Relaxed structures from a DFT study of the gas-phase silylation Al(CH3)2Cl + SiHCl3 → Al(SiCl3)(CH3)2 + HCl

They can include metastable forms and fragments. Learned potentials proposed many of the starting structures.

The products' complex (1 Al, 2 C, 4 Cl, 7 H and 1 Si atoms, singlet), relaxed in ωB97X-D3(BJ):
15
pbc="F F F"
Al 0.036 -0.033 -0.43
C 1.569 0.497 -1.509
H 2.148 -0.389 -1.823
H 2.258 1.152 -0.951
H 1.266 1.024 -2.429
C -1.591 -0.89 -1.076
H -2.404 -0.85 -0.332
H -1.408 -1.957 -1.293
H -1.962 -0.428 -2.006
Cl -0.871 2.258 0.185
Cl -0.969 0.514 3.107
Si 0.477 -0.491 1.946
H -1.137 1.857 1.403
Cl 2.273 0.19 2.679
Cl 0.317 -2.454 2.527
